Relaxed structures from a DFT study of S on As's site at the As core of the 90° Shockley partial in GaAs (F-43m)

They can include metastable forms and reference structures, such as a clean host or a free molecule. Learned potentials proposed many of the starting structures, and made any amorphous part.

The defect in the dipole's cell (As287Ga288S, charge -2, net moment 1 μB), relaxed in r2SCAN:
576
Lattice="19.6274 -19.6999 0.0151 21.968 19.6999 -0.0305 0 0 16.0337" pbc="T T T"
As 20.43 -16.828 0.01
Ga 22.719 -15.997 0.012
As 15.669 -13.547 0.009
As 22.621 -13.54 0.009
Ga 17.989 -12.72 0.012
As 10.976 -10.277 0.017
As 17.964 -10.258 0.01
As 24.874 -10.236 0.003
Ga 20.284 -9.438 0.008
As 20.321 -6.98 0.011
As 27.19 -6.994 0.005
Ga 22.638 -6.151 0.007
Ga 29.489 -6.203 0.021
Ga 8.599 -6.12 0.015
Ga 15.7 -6.146 0.003
As 29.526 -3.771 0.019
As 8.508 -3.662 0.017
As 15.829 -3.688 0
As 22.754 -3.697 0.012
Ga 3.815 -2.867 0.011
Ga 18.19 -2.872 0.006
Ga 25.071 -2.859 0
As 18.529 -0.427 0.007
As 25.387 -0.416 -0.005
Ga 1.117 0.413 0.019
Ga 20.852 0.418 -0.005
As 28.127 2.82 -0.001
As 35.42 2.797 -0.006
As 21.14 2.868 0.003
As 14.359 3.003 -0.006
Ga 30.542 3.545 0.036
Ga 23.475 3.699 0.003
Ga 37.724 3.69 -0.017
Ga 16.643 3.751 0.003
As 30.593 6.056 0.007
As 16.712 6.186 0.003
As 23.584 6.158 0.001
Ga 32.926 6.922 -0.008
Ga 19.006 6.994 -0.002
Ga 25.915 6.973 0.006
As 19.025 9.44 -0.004
As 25.949 9.436 -0.003
Ga 14.427 10.229 0.009
Ga 21.323 10.265 -0.01
Ga 28.277 10.252 0.003
As 14.397 12.666 0.033
As 21.284 12.719 -0.017
As 28.251 12.719 -0.01
Ga 16.678 13.496 -0.016
Ga 23.586 13.543 -0.017
As 23.48 15.998 -0.027
Ga 18.838 16.808 -0.025
Ga 31.812 -3.01 0.146
As 3.459 -0.415 0.077
Ga 7.914 0.4 0.058
Ga 13.888 0.62 0.275
As 32.277 -0.649 0.487
Ga 11.645 0.612 1.308
Ga 12.178 -6.056 1.943
As 12.242 -3.571 1.854
As 34.663 -0.539 1.877
As 10.969 2.935 1.898
Ga 8.704 7.019 1.947
As 16.973 -16.826 2.005
Ga 19.274 -15.993 2.013
As 19.166 -13.538 2.012
As 26.046 -13.502 1.99
Ga 14.46 -12.76 2.015
Ga 21.471 -12.717 2.011
As 14.463 -10.273 2.009
As 21.437 -10.262 2.01
As 28.308 -10.251 1.99
Ga 30.619 -9.494 2.001
Ga 9.817 -9.402 2.023
Ga 16.796 -9.44 2.016
Ga 23.739 -9.43 2.011
As 30.611 -7.072 2.005
As 16.837 -6.97 2.022
As 23.766 -6.98 2.012
As 9.83 -6.906 2.014
Ga 19.175 -6.156 2.017
Ga 26.071 -6.165 2.007
As 5.032 -3.672 2.024
As 19.3 -3.696 2.026
As 26.156 -3.714 2.007
Ga 21.637 -2.861 2.015
Ga 28.461 -2.913 2.015
Ga 35.114 -2.93 2
Ga 14.685 -2.811 1.984
As 28.684 -0.457 1.968
As 21.928 -0.41 2.021
Ga 17.5 0.408 2.039
Ga 24.269 0.428 1.99
Ga 39.289 0.418 1.965
As 4.239 2.872 2
As 17.716 2.866 2.008
As 24.62 2.873 2.01
Ga 34.147 3.535 2
Ga 20.02 3.696 2.011
Ga 26.998 3.67 2.011
Ga 6.492 3.756 1.962
Ga 13.212 3.825 1.971
As 34.094 6.05 1.992
As 27.082 6.14 2.009
As 13.27 6.245 2
As 20.129 6.153 2.003
Ga 29.439 6.919 2.02
Ga 15.575 6.992 2.004
Ga 22.439 6.985 2.005
As 15.581 9.427 2.007
As 22.475 9.443 1.998
As 29.465 9.415 2.004
Ga 17.871 10.248 1.999
Ga 24.79 10.271 1.999
As 17.833 12.693 1.99
As 24.765 12.732 1.992
Ga 20.118 13.527 1.987
Ga 27.084 13.566 1.997
As 20.012 15.977 1.972
Ga 22.289 16.815 1.974
As 21.978 19.272 1.98
Ga 32.894 -6.266 2.083
Ga 7.35 -2.792 2.063
As 15.209 -0.4 2.065
Ga 4.657 0.424 2.066
As 31.694 2.724 2.083
As 32.873 -3.845 2.158
As 7.04 -0.337 2.204
Ga 30.984 0.33 2.299
As 11.756 -0.361 3.637
Ga 35.832 0.392 3.841
Ga 11.193 -2.751 3.915
Ga 9.857 3.807 3.928
As 9.847 6.238 3.944
As 20.437 -16.826 4.017
Ga 22.727 -15.996 4.022
As 15.68 -13.545 4.013
As 22.618 -13.544 4.016
Ga 17.998 -12.719 4.015
Ga 24.909 -12.719 4.01
As 10.981 -10.271 4.022
As 17.972 -10.26 4.015
As 24.866 -10.273 4.011
Ga 27.161 -9.47 4
Ga 13.303 -9.395 4.004
Ga 20.29 -9.44 4.015
As 20.327 -6.983 4.017
As 27.159 -7.039 4.008
As 13.323 -6.903 3.984
Ga 29.469 -6.319 4.006
Ga 22.641 -6.152 4.015
Ga 15.679 -6.113 4.025
Ga 8.676 -6.007 4.025
As 29.461 -3.91 3.996
As 36.25 -3.76 3.998
As 22.757 -3.698 4.016
As 15.775 -3.645 4.037
As 8.703 -3.497 4.031
Ga 3.791 -2.878 4.016
Ga 18.158 -2.852 4.029
Ga 25.073 -2.873 4.01
As 3.456 -0.422 4.018
As 25.328 -0.421 4.013
As 38.189 -0.429 3.956
Ga 1.137 0.419 3.995
Ga 27.638 0.388 3.962
As 28.142 2.821 4.033
As 35.434 2.837 3.989
As 14.283 2.873 3.96
As 21.147 2.872 4.017
As 7.574 3 3.993
Ga 16.58 3.682 4.004
Ga 23.481 3.705 4.012
Ga 37.75 3.695 3.976
As 16.682 6.137 4.005
As 23.594 6.167 4.008
Ga 32.939 6.931 3.998
Ga 12.138 7.025 4.004
Ga 18.982 6.962 4.005
Ga 25.927 6.99 4.007
As 12.132 9.449 4.008
As 19.013 9.414 3.999
As 25.97 9.46 4.002
Ga 14.443 10.203 4.02
Ga 21.311 10.251 4.001
Ga 28.306 10.291 4.001
As 14.43 12.628 4.04
As 21.276 12.705 3.991
As 28.31 12.779 3.995
Ga 16.695 13.497 4
Ga 23.576 13.532 3.992
As 23.464 15.986 3.982
Ga 18.871 16.817 3.977
As 18.505 -0.408 4.094
Ga 14.054 0.397 4.053
Ga 20.847 0.421 4.053
Ga 30.576 3.578 4.084
As 30.598 6.075 4.051
Ga 31.686 -3.044 4.158
Ga 8.074 0.611 4.292
As 31.174 -0.644 4.647
Ga 10.311 0.603 5.331
As 28.901 -0.606 5.801
As 34.867 -0.467 5.873
As 10.94 2.928 5.91
As 16.967 -16.826 6.019
Ga 19.272 -15.997 6.024
As 19.164 -13.54 6.024
As 26.044 -13.5 6.029
Ga 14.508 -12.709 6.016
Ga 21.47 -12.721 6.023
As 21.434 -10.264 6.022
As 28.311 -10.253 6.004
As 14.485 -10.238 6.006
Ga 30.614 -9.471 6.028
Ga 9.819 -9.401 6.026
Ga 16.816 -9.426 6.018
Ga 23.736 -9.436 6.014
As 16.855 -6.965 6.015
As 23.761 -6.987 6.02
As 30.609 -7.044 6.032
As 9.829 -6.907 6.028
Ga 19.189 -6.152 6.021
Ga 26.068 -6.19 6.016
Ga 12.176 -6.056 6.009
As 5.005 -3.701 6.014
As 19.317 -3.697 6.02
As 26.141 -3.745 6.019
As 12.229 -3.567 6.009
Ga 28.445 -3.005 5.985
Ga 21.655 -2.863 6.025
Ga 35.102 -2.931 5.982
Ga 7.31 -2.812 6.015
As 21.98 -0.416 6.041
Ga 24.302 0.435 6.035
Ga 39.316 0.421 5.956
As 4.232 2.878 6.016
As 17.692 2.865 6.018
As 24.619 2.882 6.022
Ga 13.23 3.72 5.975
Ga 20.01 3.688 6.016
Ga 26.983 3.692 6.008
Ga 34.248 3.677 6.014
Ga 6.496 3.759 6.022
As 20.121 6.148 6.013
As 34.156 6.145 6.003
As 13.255 6.169 5.994
As 27.078 6.157 6.016
Ga 8.709 7.01 5.966
Ga 15.557 6.957 6.01
Ga 22.435 6.977 6.01
Ga 29.428 6.955 6.031
As 15.58 9.395 6.018
As 22.47 9.435 6.006
As 29.46 9.438 6.014
Ga 17.872 10.225 6.003
Ga 24.785 10.258 6.005
As 17.847 12.668 5.993
As 24.754 12.717 5.997
Ga 20.125 13.527 5.997
Ga 27.07 13.544 5.992
As 20.026 15.981 5.983
Ga 22.304 16.823 5.991
As 22.027 19.285 5.988
Ga 32.911 -6.288 6.053
As 32.889 -3.862 6.089
Ga 14.64 -2.782 6.064
As 6.755 -0.401 6.097
Ga 4.475 0.414 6.059
Ga 17.319 0.419 6.09
As 31.921 2.806 6.098
As 14.925 -0.33 6.207
Ga 32.615 0.418 6.293
As 10.201 -0.386 7.64
Ga 10.816 -2.775 7.915
Ga 35.945 0.373 7.871
Ga 9.871 3.777 7.93
As 20.434 -16.825 8.034
Ga 22.722 -15.994 8.032
As 15.68 -13.537 8.026
As 22.625 -13.536 8.028
Ga 18 -12.713 8.03
Ga 24.906 -12.672 8.021
As 10.982 -10.26 8.035
As 17.971 -10.251 8.028
As 24.881 -10.229 8.021
Ga 13.314 -9.421 8.015
Ga 20.291 -9.432 8.028
Ga 27.186 -9.424 8.008
As 20.33 -6.973 8.03
As 27.208 -6.979 8.021
As 13.356 -6.946 7.993
Ga 29.515 -6.188 8.034
Ga 8.598 -6.119 8.033
Ga 15.705 -6.141 8.022
Ga 22.649 -6.146 8.028
As 36.247 -3.793 7.973
As 8.506 -3.661 8.035
As 15.834 -3.684 8.019
As 22.774 -3.688 8.031
As 29.571 -3.736 8.026
Ga 3.818 -2.868 8.034
Ga 18.195 -2.867 8.03
Ga 25.101 -2.86 8.026
As 18.539 -0.423 8.032
As 25.514 -0.418 7.972
As 38.251 -0.437 7.969
Ga 20.866 0.419 8.032
Ga 27.912 0.411 7.957
As 35.448 2.815 8.007
As 7.629 2.882 8.003
As 21.142 2.871 8.024
As 28.189 2.854 7.99
As 14.357 3.003 8.012
Ga 23.476 3.703 8.024
Ga 37.755 3.702 8.004
Ga 16.64 3.754 8.022
As 30.607 6.087 8.028
As 9.84 6.212 7.966
As 16.71 6.188 8.021
As 23.583 6.16 8.019
Ga 32.942 6.945 8.009
Ga 12.136 6.994 7.996
Ga 19.004 6.995 8.017
Ga 25.916 6.972 8.022
As 12.131 9.425 8.009
As 19.024 9.441 8.015
As 25.949 9.435 8.014
Ga 14.438 10.195 8.021
Ga 21.322 10.266 8.011
Ga 28.276 10.256 8.018
As 14.421 12.624 8.038
As 21.286 12.718 8.005
As 28.249 12.722 8.006
Ga 16.698 13.468 7.99
Ga 23.588 13.543 8.004
As 23.483 15.997 7.999
Ga 18.865 16.799 7.984
Ga 31.895 -3.038 8.141
As 3.469 -0.415 8.108
Ga 1.132 0.417 8.059
Ga 7.911 0.399 8.078
Ga 30.604 3.593 8.064
Ga 13.884 0.621 8.294
As 32.482 -0.65 8.532
Ga 11.642 0.612 9.325
As 34.722 -0.614 9.73
As 12.242 -3.57 9.872
As 10.968 2.935 9.916
As 16.977 -16.823 10.033
Ga 19.28 -15.989 10.038
As 19.169 -13.535 10.033
As 26.047 -13.498 10.01
Ga 14.466 -12.757 10.032
Ga 21.474 -12.712 10.031
As 14.466 -10.27 10.027
As 21.444 -10.256 10.029
As 28.306 -10.244 10.011
Ga 30.611 -9.479 10.025
Ga 9.819 -9.398 10.043
Ga 16.8 -9.437 10.034
Ga 23.747 -9.421 10.029
As 30.602 -7.05 10.038
As 16.843 -6.967 10.04
As 23.781 -6.97 10.03
As 9.831 -6.903 10.032
Ga 19.182 -6.151 10.036
Ga 12.179 -6.054 9.962
Ga 26.088 -6.149 10.026
As 5.032 -3.672 10.046
As 19.315 -3.691 10.043
As 26.191 -3.697 10.032
Ga 35.129 -3.026 9.988
Ga 21.658 -2.854 10.036
Ga 28.505 -2.901 10.037
Ga 14.684 -2.81 10.001
As 21.999 -0.408 10.029
As 28.799 -0.449 10.048
Ga 24.378 0.417 10.011
Ga 39.265 0.421 10.007
As 4.241 2.874 10.021
As 17.715 2.869 10.025
As 24.64 2.871 10.017
Ga 34.152 3.544 10.013
Ga 20.019 3.7 10.029
Ga 27.015 3.656 10.03
Ga 6.493 3.76 9.982
Ga 13.21 3.825 9.989
As 27.09 6.132 10.018
As 34.1 6.055 10.005
As 13.27 6.244 10.019
As 20.128 6.156 10.022
Ga 29.439 6.937 10.037
Ga 8.704 7.024 9.967
Ga 15.576 6.989 10.026
Ga 22.438 6.986 10.023
As 15.582 9.422 10.033
As 22.474 9.444 10.018
As 29.464 9.427 10.019
Ga 17.871 10.248 10.02
Ga 24.79 10.27 10.017
As 17.832 12.693 10.016
As 24.765 12.731 10.012
Ga 20.117 13.527 10.008
Ga 27.084 13.566 10.016
As 20.008 15.978 9.998
Ga 22.286 16.817 9.999
As 21.962 19.274 10.011
Ga 32.91 -6.337 10.078
As 32.902 -3.928 10.136
Ga 7.351 -2.792 10.084
As 15.207 -0.399 10.081
Ga 4.661 0.425 10.093
Ga 17.497 0.411 10.056
As 31.706 2.744 10.115
As 7.043 -0.337 10.226
Ga 31.097 0.334 10.236
As 11.755 -0.361 11.654
Ga 11.193 -2.751 11.932
As 38.062 -0.435 11.946
Ga 9.858 3.808 11.945
As 20.441 -16.823 12.039
Ga 22.731 -15.99 12.042
As 15.666 -13.56 12.033
As 22.624 -13.536 12.035
Ga 17.988 -12.727 12.035
Ga 24.915 -12.704 12.029
As 10.982 -10.276 12.04
As 17.969 -10.265 12.033
As 24.88 -10.253 12.03
Ga 13.301 -9.398 12.022
Ga 20.289 -9.44 12.033
Ga 27.176 -9.435 12.021
As 20.334 -6.982 12.033
As 27.188 -6.994 12.032
As 13.324 -6.905 12.001
Ga 29.489 -6.215 12.041
Ga 15.68 -6.113 12.041
Ga 22.65 -6.144 12.034
Ga 8.677 -6.007 12.044
As 36.224 -3.753 12.041
As 22.782 -3.691 12.033
As 8.704 -3.498 12.049
Ga 3.787 -2.878 12.036
Ga 18.161 -2.851 12.041
Ga 25.105 -2.855 12.046
As 3.446 -0.422 12.039
As 25.439 -0.414 12.042
Ga 1.124 0.418 12.023
Ga 20.866 0.417 12.049
Ga 35.641 0.353 11.956
As 35.4 2.815 12.005
As 14.284 2.872 11.977
As 21.154 2.87 12.026
As 7.576 3.001 12.01
Ga 16.58 3.685 12.022
Ga 23.491 3.698 12.026
Ga 37.731 3.676 11.998
As 16.682 6.14 12.028
As 9.847 6.24 11.961
As 23.598 6.162 12.02
Ga 32.938 6.924 12.02
Ga 12.137 7.028 12.02
Ga 18.981 6.966 12.025
Ga 25.931 6.982 12.02
As 19.01 9.419 12.021
As 12.129 9.453 12.024
As 25.972 9.454 12.015
Ga 14.441 10.204 12.046
Ga 21.309 10.253 12.02
Ga 28.305 10.292 12.02
As 21.272 12.707 12.014
As 28.311 12.779 12.013
Ga 16.683 13.501 12.024
Ga 23.573 13.532 12.012
As 23.46 15.986 12.004
Ga 18.844 16.819 11.994
As 29.498 -3.779 12.063
As 15.778 -3.646 12.051
Ga 31.777 -3.03 12.104
S 32.03 -0.715 12.064
As 18.517 -0.407 12.098
Ga 14.053 0.397 12.068
As 28.142 2.828 12.056
Ga 30.538 3.603 12.101
As 30.593 6.091 12.059
As 14.421 12.627 12.071
Ga 27.808 0.365 12.155
Ga 8.079 0.613 12.311
Ga 10.315 0.604 13.349
As 10.943 2.929 13.926
As 16.951 -16.833 14.035
Ga 19.261 -16.002 14.039
As 19.158 -13.544 14.041
As 26.046 -13.497 14.045
Ga 14.479 -12.739 14.036
Ga 21.467 -12.719 14.04
As 14.472 -10.26 14.022
As 21.437 -10.261 14.038
As 28.31 -10.247 14.021
Ga 30.609 -9.458 14.039
Ga 9.819 -9.406 14.044
Ga 16.804 -9.439 14.034
Ga 23.74 -9.423 14.031
As 16.85 -6.975 14.03
As 23.776 -6.972 14.038
As 30.599 -7.03 14.049
As 9.83 -6.911 14.044
Ga 19.184 -6.158 14.034
Ga 12.175 -6.058 14.025
Ga 26.083 -6.147 14.038
As 5.006 -3.702 14.03
As 19.315 -3.702 14.031
As 26.193 -3.7 14.048
As 12.23 -3.569 14.024
Ga 21.653 -2.866 14.033
Ga 35.075 -2.886 14.033
Ga 7.31 -2.813 14.031
As 34.672 -0.461 14.014
As 21.976 -0.419 14.039
Ga 24.3 0.423 14.026
Ga 39.227 0.405 13.966
As 4.236 2.879 14.033
As 17.695 2.863 14.032
As 24.619 2.875 14.035
Ga 34.176 3.6 14.036
Ga 13.233 3.72 13.99
Ga 20.014 3.685 14.027
Ga 26.982 3.695 14.042
Ga 6.499 3.762 14.038
As 20.124 6.146 14.027
As 34.125 6.09 14.022
As 13.258 6.17 14.008
As 27.075 6.158 14.033
Ga 8.709 7.015 13.981
Ga 15.556 6.965 14.033
Ga 22.438 6.973 14.024
As 15.576 9.406 14.047
As 22.471 9.432 14.021
As 29.459 9.436 14.031
Ga 17.867 10.235 14.024
Ga 24.787 10.254 14.019
As 17.832 12.681 14.021
As 24.755 12.714 14.012
Ga 20.113 13.534 14.014
Ga 27.071 13.542 14.01
As 20.004 15.989 14.004
Ga 22.285 16.826 14.005
As 21.969 19.285 13.991
Ga 32.89 -6.249 14.071
As 32.86 -3.821 14.122
Ga 14.64 -2.783 14.078
Ga 28.481 -2.806 14.065
As 6.758 -0.402 14.112
As 29.076 -0.449 14.069
Ga 4.478 0.414 14.073
Ga 17.322 0.418 14.095
As 31.819 2.739 14.071
Ga 29.425 6.953 14.051
As 14.927 -0.332 14.219
Ga 32.143 0.266 14.222
As 10.204 -0.387 15.656
Ga 10.817 -2.776 15.931
Ga 27.747 0.363 15.911
Ga 9.873 3.778 15.945
Ga 24.902 -12.677 16.036
Ga 13.307 -9.432 16.03
Ga 27.176 -9.433 16.025
As 13.352 -6.954 16.008
As 36.215 -3.768 16.019
As 38.189 -0.436 15.998
Ga 35.85 0.338 15.98
As 7.631 2.882 16.018
As 9.842 6.213 15.98
Ga 12.139 6.995 16.008
As 12.132 9.425 16.014
